Relaxed structures from a DFT study of interstitial Zn in B4C (Cm)

They can include metastable forms and reference structures, such as a clean host or a free molecule. Learned potentials proposed many of the starting structures, and made any amorphous part.

A periodic cell (B96C24Zn, charge +1, net moment 1 μB), relaxed in r2SCAN with forces of up to 0.13 eV/Å left:
121
Lattice="-4.8622 0 8.8409 -8.7521 -5.594 -0.0004 8.7521 -5.594 0.0004" pbc="T T T"
B -4.38 -8.387 0.01
B -0.001 -5.597 0.021
B -4.376 -2.805 0.01
B 0.865 -9.755 0.519
B -3.512 -6.952 0.539
B 0.874 -7.038 0.514
B 5.242 -6.955 0.531
B -3.508 -4.237 0.537
B 0.873 -4.154 0.513
B 5.242 -4.235 0.53
B 0.865 -1.434 0.518
B -2.003 -9.292 1.341
B -2 -7.491 1.344
B -6.379 -6.495 1.341
B 2.385 -6.498 1.333
B -6.379 -4.698 1.34
B 2.385 -4.694 1.33
B -2 -3.7 1.345
B -2.002 -1.899 1.341
B -0.586 -10.278 1.422
B -4.954 -7.478 1.442
B 3.802 -7.485 1.431
B -0.571 -6.504 1.433
B -0.573 -4.683 1.428
B -4.954 -3.71 1.442
B 3.803 -3.703 1.435
B -0.587 -0.907 1.425
B 0.93 -9.764 2.262
B -3.434 -6.957 2.286
B 0.949 -7.015 2.257
B 5.316 -6.969 2.274
B -3.434 -4.231 2.282
B 0.948 -4.172 2.257
B 5.318 -4.219 2.273
B 0.93 -1.424 2.26
B -2.561 -8.389 2.789
B -6.973 -5.593 2.77
B 1.826 -5.593 2.772
B -2.563 -2.799 2.79
B -4.356 -8.393 2.899
B -8.75 -5.595 2.891
B 0.045 -5.594 2.892
B -4.358 -2.798 2.898
C 1.072 -8.382 3.08
C -3.291 -5.592 3.111
C 5.455 -5.594 3.096
C 1.072 -2.805 3.081
B -0.274 -8.412 3.537
B 4.108 -5.594 3.55
B -0.274 -2.776 3.536
B -4.627 -5.595 3.693
C -1.599 -8.404 4.072
C -6.056 -5.595 4.054
C 2.77 -5.595 4.063
C -1.599 -2.786 4.072
C -5.098 -8.406 4.38
B 1.913 -8.369 4.409
C -9.461 -5.593 4.391
B -2.343 -5.597 4.377
C -0.648 -5.596 4.383
B 6.317 -5.595 4.417
C -5.093 -2.785 4.38
B 1.909 -2.827 4.411
B -1.564 -9.753 4.945
B -6.018 -6.987 4.912
B -1.5 -7.045 4.92
B 2.816 -6.944 4.928
B -6.016 -4.206 4.914
B 2.815 -4.248 4.931
B -1.498 -4.146 4.922
B -1.563 -1.436 4.941
B -4.409 -7.611 5.731
B -4.409 -3.578 5.738
B -4.434 -9.347 5.771
B 1.379 -7.457 5.847
B -2.869 -6.577 5.84
B -8.814 -6.498 5.762
B -0.013 -6.488 5.767
B -8.814 -4.695 5.764
B -0.009 -4.71 5.766
B -2.865 -4.607 5.838
B -4.436 -1.843 5.772
B -2.999 -10.288 5.853
B -7.416 -7.514 5.852
Zn -4.59 -5.594 5.925
B -7.414 -3.675 5.853
B 1.379 -3.731 5.856
B -3 -0.898 5.854
B -1.491 -9.766 6.697
B -5.941 -7.041 6.72
B -1.426 -7.031 6.7
B 2.876 -6.945 6.688
B -1.421 -4.159 6.702
B 2.88 -4.242 6.69
B -5.941 -4.144 6.722
B -1.491 -1.424 6.692
B -4.994 -8.426 7.212
B -9.373 -5.596 7.21
B -0.569 -5.595 7.215
B -4.997 -2.759 7.215
B -6.805 -8.43 7.338
B -11.164 -5.597 7.327
B -2.354 -5.594 7.332
B -6.809 -2.757 7.336
C -1.346 -8.394 7.526
C 3.015 -5.593 7.517
C -1.349 -2.794 7.525
C -5.769 -5.594 7.556
B -2.69 -8.407 8.007
B -7.119 -5.593 8.013
B 1.678 -5.596 8.01
B -2.692 -2.781 8.006
C -4.04 -8.395 8.488
C -8.445 -5.594 8.511
C 0.343 -5.595 8.518
C -4.041 -2.794 8.49
C -7.518 -8.4 8.822
C -11.892 -5.593 8.812
C -3.119 -5.596 8.804
B 3.882 -5.596 8.836
C -7.515 -2.787 8.823

A periodic cell (B96C24Zn, charge +2), relaxed in HSE06:
121
Lattice="-4.8622 0 8.8409 -8.7521 -5.594 -0.0004 8.7521 -5.594 0.0004" pbc="T T T"
B -4.376 -2.797 0.001
B 0.867 -9.732 0.515
B 0.867 -7.049 0.515
B 5.246 -6.956 0.527
B -3.452 -6.941 0.502
B -3.506 -4.231 0.526
B 0.826 -4.219 0.481
B 5.3 -4.247 0.503
B 0.827 -1.375 0.482
B -1.979 -9.286 1.341
B -1.977 -7.5 1.338
B -6.361 -6.363 1.326
B 2.392 -4.829 1.322
B -2.007 -3.698 1.345
B -2.005 -1.899 1.343
B -0.571 -10.256 1.427
B 3.813 -7.491 1.437
B -4.832 -7.413 1.42
B 2.371 -6.557 1.356
B -0.573 -6.521 1.429
B -0.599 -4.707 1.424
B -6.379 -4.635 1.353
B 3.92 -3.77 1.422
B -4.94 -3.691 1.439
B -0.6 -0.881 1.427
Zn 2.173 -2.797 1.47
B 0.932 -9.741 2.276
B -3.389 -6.953 2.284
B 0.931 -7.039 2.275
B 5.32 -6.967 2.278
B -7.881 -6.936 2.303
B -3.434 -4.219 2.276
B 0.871 -4.248 2.303
B 5.362 -4.232 2.284
B -2.526 -8.39 2.794
B -6.943 -5.554 2.804
B 1.809 -5.63 2.803
B -2.562 -2.796 2.793
B -4.3 -8.389 2.922
B -8.756 -5.552 2.914
B -0.004 -5.632 2.914
B -4.352 -2.795 2.912
C 1.069 -8.389 3.111
C -3.295 -5.591 3.106
C 5.457 -5.595 3.107
C 1.045 -2.795 3.128
B -0.265 -8.39 3.613
B -4.639 -5.572 3.591
B 4.112 -5.614 3.591
B -0.31 -2.796 3.584
C -1.61 -8.39 4.096
C -5.989 -5.587 4.079
C 2.763 -5.598 4.078
C -1.634 -2.796 4.095
B -6.809 -8.391 4.441
C -5.074 -8.391 4.389
C -9.466 -5.583 4.402
B -2.433 -5.593 4.429
C -0.714 -5.604 4.402
B -6.806 -2.797 4.425
C -5.082 -2.796 4.399
B -2.433 -0.002 4.43
B -5.936 -6.95 4.938
B 2.812 -6.956 4.947
B -5.94 -4.23 4.947
B -1.561 -4.163 4.948
B 2.815 -4.237 4.939
B -1.561 -1.431 4.949
B -1.568 -9.751 4.953
B -1.568 -7.03 4.954
B -4.431 -9.294 5.757
B -4.429 -7.493 5.753
B -8.806 -6.492 5.761
B -0.058 -6.497 5.767
B -8.809 -4.694 5.764
B -0.052 -4.699 5.758
B -4.437 -3.697 5.763
B -4.435 -1.899 5.761
B -3.006 -10.276 5.857
B -7.38 -7.479 5.852
B 1.37 -7.48 5.857
B -3.008 -6.501 5.859
B -3.006 -4.681 5.861
B -7.383 -3.703 5.859
B 1.371 -3.704 5.856
B -3.007 -0.908 5.865
B -1.487 -9.76 6.696
B -5.862 -6.969 6.681
B -1.488 -7.02 6.696
B 2.886 -6.964 6.693
B -5.867 -4.221 6.693
B -1.483 -4.175 6.692
B 2.889 -4.216 6.682
B -1.484 -1.416 6.693
B -4.987 -8.39 7.198
B -9.366 -5.589 7.215
B -0.614 -5.596 7.215
B -5.01 -2.796 7.204
B -6.77 -8.389 7.316
B -11.16 -5.581 7.326
B -2.408 -5.604 7.325
B -6.792 -2.795 7.332
C -1.348 -8.39 7.521
C -5.729 -5.602 7.504
C 3.024 -5.583 7.506
C -1.321 -2.796 7.52
B -2.716 -2.797 7.787
B -2.699 -8.391 7.971
B -7.079 -5.574 7.958
B 1.674 -5.613 7.959
C -4.04 -8.39 8.486
C -8.408 -5.583 8.495
C 0.344 -5.603 8.495
C -4.016 -2.796 8.475
B -4.889 -11.153 8.83
B -9.182 -8.392 8.817
C -7.481 -8.391 8.807
C -11.896 -5.565 8.807
B -4.889 -5.63 8.829
C -3.145 -5.624 8.806
C -7.514 -2.797 8.822

A periodic cell (B96C24Zn, charge +1, net moment 1 μB), relaxed in HSE06:
121
Lattice="-4.8622 0 8.8409 -8.7521 -5.594 -0.0004 8.7521 -5.594 0.0004" pbc="T T T"
B 0.869 -9.74 0.507
B 0.869 -7.043 0.51
B 5.245 -6.958 0.522
B -3.441 -6.942 0.5
B -3.509 -4.232 0.524
B 0.789 -4.19 0.493
B 5.308 -4.245 0.498
B 0.795 -1.404 0.493
B -1.96 -9.283 1.344
B -1.956 -7.507 1.343
B -6.357 -6.372 1.315
B 2.395 -4.82 1.31
B -6.382 -4.64 1.345
B -2.012 -3.701 1.343
B -2.007 -1.901 1.339
B -0.564 -10.253 1.429
B 3.811 -7.489 1.433
B -4.807 -7.402 1.418
B 2.368 -6.552 1.354
B -0.567 -6.526 1.434
B -0.608 -4.717 1.431
B 3.942 -3.78 1.418
B -4.945 -3.692 1.436
B -0.606 -0.875 1.436
Zn 2.218 -2.798 1.51
B -3.37 -9.827 2.278
B 0.934 -9.74 2.266
B -3.366 -6.955 2.281
B 0.931 -7.039 2.269
B 5.319 -6.967 2.273
B -7.883 -6.938 2.302
B -3.438 -4.217 2.274
B 0.866 -4.244 2.3
B -2.512 -8.392 2.792
B -6.939 -5.553 2.792
B 1.812 -5.631 2.793
B -2.566 -2.795 2.789
B -4.298 -8.391 2.911
B -8.75 -5.55 2.918
B 0.001 -5.631 2.918
B -4.355 -2.793 2.909
C 1.073 -8.389 3.097
C -3.29 -5.589 3.104
C 5.465 -5.596 3.105
C 1.036 -2.794 3.135
B -0.266 -8.392 3.588
B -4.636 -5.577 3.585
B 4.119 -5.612 3.587
B -0.314 -2.797 3.592
C -1.602 -8.39 4.097
C -5.987 -5.588 4.069
C 2.767 -5.596 4.069
C -1.641 -2.796 4.092
B -6.809 -8.389 4.441
C -5.069 -8.39 4.384
B 1.938 -8.392 4.418
C -9.465 -5.584 4.402
B -2.432 -5.588 4.431
C -0.713 -5.603 4.405
C -5.088 -2.799 4.394
B -2.433 -0.005 4.434
B 2.811 -6.959 4.938
B -5.934 -6.949 4.934
B -5.944 -4.229 4.941
B 2.817 -4.236 4.932
B -1.566 -9.751 4.95
B -1.566 -7.029 4.951
B -1.565 -4.157 4.959
B -1.567 -1.437 4.958
B -4.425 -7.493 5.748
B -4.428 -9.295 5.75
B -7.378 -7.476 5.85
B 1.362 -7.478 5.843
B -8.811 -6.495 5.762
B -0.062 -6.495 5.763
B -8.811 -4.697 5.756
B -0.056 -4.697 5.765
B -7.394 -3.701 5.847
B -4.439 -3.697 5.763
B -4.434 -1.902 5.758
B -3.003 -10.278 5.854
B -3.006 -6.496 5.854
B -3.007 -4.677 5.862
B 1.372 -3.702 5.853
B -3.009 -0.908 5.867
B -1.487 -9.764 6.693
B -5.857 -6.968 6.677
B -1.492 -7.014 6.694
B 2.878 -6.965 6.68
B -5.878 -4.218 6.683
B -1.488 -4.159 6.706
B 2.891 -4.217 6.675
B -1.488 -1.431 6.702
B -4.981 -8.391 7.191
B -9.367 -5.594 7.207
B -0.617 -5.591 7.211
B -5.026 -2.794 7.192
B -6.762 -8.389 7.313
B -11.161 -5.59 7.32
B -2.412 -5.593 7.321
B -6.802 -2.792 7.314
C -1.349 -8.389 7.516
C -5.732 -5.601 7.5
C 3.02 -5.584 7.5
C -1.341 -2.791 7.529
B -2.698 -8.39 7.967
B -7.081 -5.571 7.952
B 1.672 -5.615 7.954
B -2.677 -2.809 8.114
C -4.038 -8.39 8.482
C -8.407 -5.581 8.492
C 0.346 -5.605 8.493
C -4.109 -2.798 8.477
B -9.152 -8.389 8.799
C -7.458 -8.389 8.806
C -11.906 -5.58 8.801
B -4.894 -5.622 8.832
C -3.153 -5.612 8.805
B 3.857 -5.569 8.832
B -9.241 -2.799 8.839
C -7.519 -2.799 8.814

A periodic cell (B96C24Zn), relaxed in HSE06:
121
Lattice="-4.8622 0 8.8409 -8.7521 -5.594 -0.0004 8.7521 -5.594 0.0004" pbc="T T T"
B 0.02 -5.615 0.021
B 4.376 -2.801 0.012
B 5.299 -6.947 0.436
B 0.882 -9.748 0.528
B -3.514 -6.957 0.536
B 0.897 -7.038 0.542
B -3.502 -4.237 0.487
B 0.879 -4.16 0.521
B 5.24 -4.237 0.543
B 0.895 -1.426 0.516
B -1.952 -1.89 1.249
B 3.85 -7.441 1.3
B -6.362 -6.488 1.347
B 2.402 -6.476 1.348
B -6.368 -4.69 1.341
B -1.981 -3.716 1.291
B -0.568 -10.277 1.426
B -2.018 -9.309 1.367
B -4.948 -7.484 1.441
B -2.002 -7.502 1.357
B -0.556 -6.519 1.448
B -0.56 -4.7 1.425
B 2.383 -4.687 1.351
B -4.941 -3.686 1.377
B 3.8 -3.702 1.445
B -0.544 -0.903 1.403
B 5.406 -6.915 2.146
B -3.427 -4.215 2.227
B 0.95 -9.761 2.276
B -3.441 -6.971 2.287
B 0.967 -7.02 2.287
B 5.274 -4.257 2.315
B 0.944 -4.171 2.27
B 0.951 -1.418 2.261
B -2.496 -2.763 2.657
B -4.354 -2.674 2.699
B -2.567 -8.406 2.798
B -6.94 -5.597 2.796
B 1.823 -5.571 2.817
B -4.363 -8.401 2.922
B -8.734 -5.596 2.888
B 0.032 -5.604 2.899
C 1.108 -8.394 3.115
C 5.322 -5.65 3.096
C -3.331 -5.575 3.115
C 1.099 -2.789 3.094
B -0.24 -2.804 3.542
B -0.235 -8.407 3.589
B -4.684 -5.583 3.63
B 3.941 -6.109 3.652
C -5.056 -2.062 4.032
C -1.593 -8.408 4.069
C -6.028 -5.643 4.096
C 2.679 -5.465 4.142
C -1.574 -2.788 4.06
B -6.815 -8.37 4.442
C -5.08 -8.383 4.417
C -9.473 -5.601 4.373
B -2.416 -5.637 4.425
C -0.691 -5.617 4.394
B 6.256 -5.614 4.387
B -6.644 -2.777 4.368
Zn -3.467 -3.234 4.52
B -1.576 -9.776 4.915
B -1.541 -7.062 4.94
B 2.811 -4.172 4.944
B -1.541 -1.405 4.937
B -5.94 -6.97 4.965
B 2.672 -6.787 4.975
B -5.899 -4.334 5.032
B -1.494 -4.214 4.959
B -8.807 -4.7 5.719
B -4.463 -1.867 5.749
B -3.013 -10.283 5.838
B -4.433 -9.289 5.77
B -4.432 -7.5 5.78
B -8.8 -6.494 5.764
B -0.039 -6.522 5.765
B -0.021 -4.714 5.775
B -7.341 -3.739 5.805
B -7.38 -7.48 5.875
B 1.375 -7.516 5.859
B -2.982 -6.542 5.862
B 1.38 -3.688 5.872
B -3.005 -0.897 5.877
B -2.969 -4.782 5.956
B -4.515 -3.953 5.985
B -1.486 -9.778 6.66
B -5.867 -6.986 6.716
B -1.467 -7.04 6.688
B 2.877 -6.977 6.701
B -1.454 -4.195 6.715
B 2.894 -4.216 6.697
B -1.481 -1.426 6.688
B -5.944 -4.292 6.775
B -4.987 -8.397 7.225
B -9.362 -5.593 7.193
B -0.581 -5.612 7.208
B -4.993 -2.841 7.213
B -6.787 -8.4 7.346
B -11.15 -5.588 7.319
B -6.778 -2.82 7.312
B -2.362 -5.634 7.364
C -1.347 -8.415 7.482
C 3.047 -5.598 7.52
C -1.354 -2.806 7.517
C -5.749 -5.665 7.591
B -2.689 -8.407 7.978
B -7.088 -5.629 8.038
B 1.705 -5.559 7.976
B -2.698 -2.798 8.005
C -4.021 -8.389 8.507
C -8.442 -5.602 8.495
C 0.366 -5.569 8.474
C -4.041 -2.789 8.503
C -7.514 -8.394 8.837
B -0.462 -8.393 8.778
B -13.59 -5.588 8.832
C -11.868 -5.587 8.817
C -3.119 -5.595 8.833
C -7.495 -2.806 8.765

A periodic cell (B96C24Zn, charge -1, net moment 1 μB), relaxed in HSE06:
121
Lattice="-4.8622 0 8.8409 -8.7521 -5.594 -0.0004 8.7521 -5.594 0.0004" pbc="T T T"
B -4.379 -8.391 0.013
B 0.017 -5.614 0.015
B 5.307 -6.949 0.428
B 0.882 -9.75 0.529
B -3.508 -6.952 0.536
B 0.899 -7.036 0.543
B -3.506 -4.238 0.491
B 0.885 -4.163 0.52
B 5.246 -4.231 0.537
B 0.891 -1.428 0.521
B -1.946 -1.895 1.247
B 3.854 -7.434 1.287
B -6.364 -6.492 1.349
B 2.405 -6.478 1.349
B -6.366 -4.693 1.343
B -1.979 -3.718 1.292
B -0.568 -10.273 1.427
B -2.013 -9.3 1.363
B -4.943 -7.48 1.442
B -1.997 -7.494 1.359
B -0.552 -6.514 1.447
B -0.555 -4.7 1.421
B 2.389 -4.691 1.353
B -4.943 -3.678 1.374
B 3.805 -3.698 1.445
B -0.547 -0.899 1.407
B 5.42 -6.907 2.137
B -3.432 -4.207 2.233
B 0.95 -9.763 2.276
B -3.44 -6.963 2.292
B 0.972 -7.022 2.29
B 0.95 -4.175 2.269
B 5.289 -4.244 2.305
B 0.948 -1.418 2.263
B -2.492 -2.759 2.653
B -4.363 -2.65 2.69
B -2.555 -8.399 2.799
B -6.94 -5.601 2.798
B 1.835 -5.573 2.823
B -4.356 -8.395 2.922
B -8.734 -5.592 2.892
B 0.038 -5.606 2.899
C 1.114 -8.399 3.106
C -3.347 -5.569 3.125
C 5.346 -5.629 3.075
C 1.098 -2.792 3.094
B -0.243 -2.812 3.541
B -0.206 -8.417 3.649
B 3.98 -6.091 3.655
B -4.699 -5.533 3.672
C -5.013 -1.997 3.999
C -1.586 -8.412 4.077
C -6.046 -5.652 4.107
C 2.694 -5.471 4.148
C -1.573 -2.789 4.063
B -6.819 -8.374 4.447
C -5.083 -8.388 4.415
C -9.476 -5.606 4.379
B -2.419 -5.635 4.429
C -0.69 -5.62 4.392
B 6.253 -5.614 4.386
B -6.628 -2.809 4.359
Zn -3.487 -3.231 4.489
B -1.577 -9.783 4.924
B -1.552 -7.065 4.944
B 2.804 -4.179 4.949
B -1.548 -1.408 4.938
B -5.945 -6.974 4.965
B 2.649 -6.817 4.973
B -5.93 -4.297 5.004
B -1.497 -4.216 4.957
B -8.814 -4.712 5.748
B -3.017 -10.288 5.84
B -4.438 -9.292 5.77
B -4.434 -7.502 5.778
B 1.36 -7.544 5.828
B -8.809 -6.503 5.772
B -0.037 -6.533 5.756
B -0.021 -4.72 5.767
B -4.455 -1.891 5.75
B -7.382 -7.482 5.882
B -2.985 -6.54 5.87
B -7.383 -3.755 5.859
B 1.375 -3.69 5.877
B -3.015 -0.906 5.88
B -2.981 -4.777 5.967
B -4.488 -3.91 5.989
B -1.495 -9.787 6.667
B -5.867 -6.987 6.715
B -1.465 -7.044 6.687
B 2.894 -6.982 6.682
B -5.934 -4.292 6.749
B -1.453 -4.2 6.709
B 2.891 -4.217 6.7
B -1.492 -1.433 6.691
B -4.987 -8.398 7.225
B -9.376 -5.606 7.204
B -0.58 -5.617 7.204
B -5.021 -2.834 7.237
B -6.786 -8.397 7.348
B -11.158 -5.597 7.322
B -6.787 -2.845 7.313
B -2.359 -5.64 7.362
C -1.347 -8.42 7.482
C 3.055 -5.602 7.515
C -1.36 -2.814 7.521
C -5.747 -5.66 7.58
B -2.686 -8.402 7.981
B -7.096 -5.586 7.996
B 1.71 -5.574 7.956
B -2.714 -2.803 7.986
C -4.02 -8.389 8.507
C -8.441 -5.602 8.496
C 0.374 -5.567 8.467
C -4.046 -2.788 8.511
C -7.513 -8.388 8.835
B -13.594 -5.589 8.834
C -11.872 -5.593 8.818
C -3.118 -5.596 8.831
B -9.208 -2.801 8.774
C -7.49 -2.818 8.764

A periodic cell (B96C24Zn, charge -2), relaxed in HSE06:
121
Lattice="-4.8622 0 8.8409 -8.7521 -5.594 -0.0004 8.7521 -5.594 0.0004" pbc="T T T"
B 4.359 -8.385 0.005
B -0.033 -5.582 0.018
B 8.307 -5.52 0.121
B 0.717 -1.41 0.413
B -3.525 -6.958 0.533
B 0.835 -6.983 0.532
B 5.228 -6.934 0.543
B -3.542 -4.222 0.527
B 0.82 -4.158 0.519
B 0.708 -9.646 0.564
B 5.184 -4.205 0.551
B -6.298 -6.385 1.271
B 2.336 -4.673 1.346
B -6.452 -4.515 1.324
B -2.037 -3.702 1.342
B -2.074 -9.247 1.404
B -2.024 -7.479 1.368
B 3.797 -7.451 1.447
B 2.348 -6.472 1.351
B -0.605 -4.681 1.448
B 3.755 -3.664 1.447
B -2.027 -1.917 1.366
B -0.711 -10.214 1.514
B -4.954 -7.441 1.493
B -0.599 -6.483 1.462
B -4.978 -3.642 1.47
B -0.616 -0.927 1.481
B 0.94 -1.381 2.202
B 0.897 -9.702 2.285
B -3.442 -6.954 2.29
B 0.916 -6.985 2.284
B 5.307 -6.963 2.283
B -3.463 -4.218 2.279
B 0.914 -4.152 2.272
B 5.27 -4.192 2.291
B -6.959 -5.543 2.706
B -2.595 -8.37 2.823
B 1.789 -5.573 2.796
B -2.579 -2.808 2.795
B -4.368 -8.371 2.918
B -0.004 -5.582 2.93
B -8.761 -5.542 2.876
B -4.359 -2.783 2.917
C 1.053 -8.334 3.126
C -3.305 -5.584 3.115
C 5.444 -5.583 3.097
C 1.1 -2.752 3.061
B -4.682 -5.611 3.479
B -0.255 -2.799 3.474
B -0.289 -8.383 3.575
B 4.094 -5.589 3.555
C -6.008 -5.583 4.024
C -1.58 -2.843 4.037
C -1.627 -8.387 4.096
C 2.758 -5.585 4.077
B -6.813 -8.372 4.384
C -5.087 -8.369 4.392
B 1.944 -8.385 4.413
C -9.43 -5.576 4.355
B -2.445 -5.604 4.446
C -0.718 -5.611 4.429
C -5.082 -2.8 4.392
B -2.401 -0.02 4.38
B -1.54 -9.746 4.948
B 2.818 -6.961 4.936
B -5.939 -6.938 4.907
B -5.931 -4.234 4.911
B 2.797 -4.212 4.923
B -1.488 -1.463 4.856
B -1.574 -7.045 4.987
B -1.564 -4.177 4.961
B -4.449 -9.259 5.745
B -8.744 -6.489 5.673
B -8.773 -4.687 5.728
B -2.949 -10.305 5.781
B -7.366 -7.468 5.8
B -4.438 -7.474 5.759
B 1.364 -7.502 5.844
B -0.073 -6.527 5.813
B -0.075 -4.718 5.783
B -7.365 -3.705 5.825
B -4.428 -3.713 5.761
B 1.331 -3.677 5.816
B -4.412 -1.926 5.752
B -2.914 -0.975 5.763
B -3.012 -6.505 5.876
B -3.005 -4.697 5.866
B 2.799 -4.175 6.648
B -1.337 -1.532 6.567
B 2.863 -6.999 6.66
B -5.887 -6.949 6.668
B -10.196 -4.204 6.715
B -5.869 -4.217 6.674
B -1.504 -4.186 6.726
B -1.546 -7.071 6.766
B -9.25 -5.626 7.137
B -5.015 -8.339 7.209
B -0.609 -5.615 7.246
B -4.974 -2.813 7.218
B -6.825 -8.367 7.306
B -10.918 -5.81 7.257
B -2.425 -5.602 7.348
B -6.792 -2.802 7.309
C 2.847 -5.6 7.366
C -5.742 -5.587 7.508
C -1.402 -2.823 7.488
Zn -3.978 -10.735 7.55
C -1.487 -8.462 7.609
B -7.066 -5.582 8.022
B -2.71 -2.35 8.132
B 1.765 -5.502 8.289
B -2.756 -8.773 8.423
C -4.155 -8.299 8.535
C -8.408 -5.593 8.508
C -4.101 -2.856 8.532
C -11.507 -6.472 8.559
C 0.324 -5.568 8.552
C -7.552 -8.371 8.829
C -3.161 -5.575 8.835
C -7.531 -2.788 8.816
B -0.539 -2.78 8.826

A periodic cell (B96C24Zn, charge -3, net moment 1 μB), relaxed in HSE06:
121
Lattice="-4.8622 0 8.8409 -8.7521 -5.594 -0.0004 8.7521 -5.594 0.0004" pbc="T T T"
C -7.025 -5.61 0.009
B 0 -0.01 0.025
B 0.963 -7.059 0.428
B 0.884 -9.771 0.539
B -3.483 -6.953 0.514
B 5.263 -6.932 0.483
B -3.493 -4.201 0.501
B 0.912 -4.157 0.516
B 5.271 -4.228 0.488
B 0.869 -1.453 0.568
B 2.459 -6.493 1.237
B -1.98 -9.301 1.338
B -1.96 -7.514 1.328
B -0.464 -6.563 1.335
B 2.434 -4.688 1.292
B -1.989 -3.662 1.33
B -1.991 -1.88 1.342
B -0.558 -10.288 1.444
B -4.94 -7.496 1.422
B 3.835 -7.464 1.369
B -6.385 -6.531 1.396
B -6.379 -4.72 1.363
B -0.489 -4.718 1.357
B -4.968 -3.676 1.392
B 3.837 -3.7 1.399
B -0.57 -0.909 1.455
B 1.115 -7.123 2.138
B -3.437 -6.986 2.236
B 5.306 -6.944 2.245
B -3.494 -4.169 2.224
B -7.811 -4.185 2.305
B 1.031 -4.204 2.265
B 5.33 -4.209 2.25
B 0.886 -1.492 2.354
B 1.946 -5.63 2.704
B -2.528 -8.399 2.793
B 0.274 -5.799 2.81
B -6.918 -5.619 2.825
B -2.579 -2.732 2.808
B -4.346 -8.386 2.886
B -8.733 -5.6 2.927
C -3.443 -5.587 2.936
B -4.379 -2.769 2.878
C 1.044 -8.412 3.066
C 5.454 -5.576 3.088
Zn -1.52 -5.083 3.187
C 0.934 -2.9 3.182
B 4.127 -5.576 3.593
B -0.262 -7.927 3.71
B -4.52 -5.534 3.895
B -0.394 -3.317 3.947
C -1.654 -8.438 4.107
C -0.307 -6.456 4.136
C -5.978 -5.572 4.122
C 2.787 -5.59 4.082
C -1.738 -2.657 4.138
B -2.454 -11.157 4.444
C -5.092 -8.376 4.393
B 1.911 -8.373 4.402
C -9.469 -5.565 4.417
C -5.103 -2.773 4.402
B 1.915 -2.796 4.419
B -2.918 -5.547 4.542
B -1.697 -6.994 4.829
B -1.595 -9.739 4.938
B 2.813 -6.954 4.948
B 2.789 -4.216 4.945
B -5.949 -6.938 4.955
B -5.976 -4.209 4.963
B -1.698 -3.997 5.003
B -1.591 -1.366 4.956
B 0.039 -6.38 5.688
B -4.455 -9.287 5.764
B -4.444 -7.508 5.791
B -8.823 -6.463 5.771
B -8.831 -4.664 5.765
B -0.111 -4.488 5.761
B -4.478 -3.647 5.815
B -4.438 -1.875 5.784
B -3.022 -10.257 5.872
B -7.378 -7.45 5.861
B 1.385 -7.437 5.911
B -3.032 -6.528 5.905
B -3.097 -4.596 5.925
B -7.407 -3.661 5.863
B 1.359 -3.643 5.898
B -3.017 -0.868 5.886
B -1.47 -6.967 6.617
B -1.501 -9.734 6.692
B -10.252 -6.972 6.704
B -5.866 -6.959 6.697
B 2.897 -6.95 6.705
B -5.891 -4.189 6.703
B 2.877 -4.212 6.698
B -1.528 -4.101 6.717
B -0.615 -5.529 7.12
B -4.997 -8.4 7.215
B -9.379 -5.561 7.215
B -5.007 -2.772 7.235
B -6.773 -8.374 7.335
B -2.413 -5.551 7.292
B -6.78 -2.772 7.334
B -11.173 -5.571 7.352
C -1.312 -8.337 7.48
C -5.72 -5.579 7.512
C 3.033 -5.582 7.533
C -1.361 -2.726 7.554
B -2.671 -8.384 7.884
B 1.65 -5.605 7.877
B -7.065 -5.582 7.98
B -2.703 -2.795 7.992
C 0.332 -5.576 8.443
C -3.993 -8.441 8.453
C -8.405 -5.577 8.493
C -4.043 -2.792 8.509
B -9.219 -8.376 8.833
C -7.494 -8.389 8.811
B -0.474 -8.364 8.803
B -4.8 -5.611 8.79
C -3.076 -5.594 8.763
C -7.502 -2.763 8.806
